Relaxed crystal structures

Cs2KInBr6 (Fm-3m), relaxed in r2SCAN+rVV10:
{"group": "Fm-3m", "cell": {"a": 11.431}, "sites": [["Cs", "8c", 0.25, 0.25, 0.25], ["K", "4a", 0, 0, 0], ["In", "4b", 0.5, 0.5, 0.5], ["Br", "24e", 0.2668, 0, 0]]}

Cs2KTlCl6 (Fm-3m), relaxed in r2SCAN+rVV10:
{"group": "Fm-3m", "cell": {"a": 10.981}, "sites": [["Cs", "8c", 0.25, 0.25, 0.25], ["K", "4a", 0, 0, 0], ["Tl", "4b", 0.5, 0.5, 0.5], ["Cl", "24e", 0.2652, 0, 0]]}

Cs2KGaBr6 (Fm-3m), relaxed in r2SCAN+rVV10:
{"group": "Fm-3m", "cell": {"a": 11.183}, "sites": [["Cs", "8c", 0.25, 0.25, 0.25], ["K", "4a", 0, 0, 0], ["Ga", "4b", 0.5, 0.5, 0.5], ["Br", "24e", 0.2736, 0, 0]]}

Cs2KTlBr6 (Fm-3m), relaxed in r2SCAN+rVV10:
{"group": "Fm-3m", "cell": {"a": 11.553}, "sites": [["Cs", "8c", 0.25, 0.25, 0.25], ["K", "4a", 0, 0, 0], ["Tl", "4b", 0.5, 0.5, 0.5], ["Br", "24e", 0.2637, 0, 0]]}

Cs2CaHgBr6 (Fm-3m), relaxed in r2SCAN+rVV10:
{"group": "Fm-3m", "cell": {"a": 11.215}, "sites": [["Cs", "8c", 0.25, 0.25, 0.25], ["Ca", "4a", 0, 0, 0], ["Hg", "4b", 0.5, 0.5, 0.5], ["Br", "24e", 0.2523, 0, 0]]}

Cs2RbTlBr6 (Fm-3m), relaxed in r2SCAN+rVV10:
{"group": "Fm-3m", "cell": {"a": 11.769}, "sites": [["Cs", "8c", 0.25, 0.25, 0.25], ["Rb", "4a", 0, 0, 0], ["Tl", "4b", 0.5, 0.5, 0.5], ["Br", "24e", 0.268, 0, 0]]}

Cs2SrHgBr6 (Fm-3m), relaxed in r2SCAN+rVV10:
{"group": "Fm-3m", "cell": {"a": 11.454}, "sites": [["Cs", "8c", 0.25, 0.25, 0.25], ["Sr", "4a", 0, 0, 0], ["Hg", "4b", 0.5, 0.5, 0.5], ["Br", "24e", 0.2578, 0, 0]]}
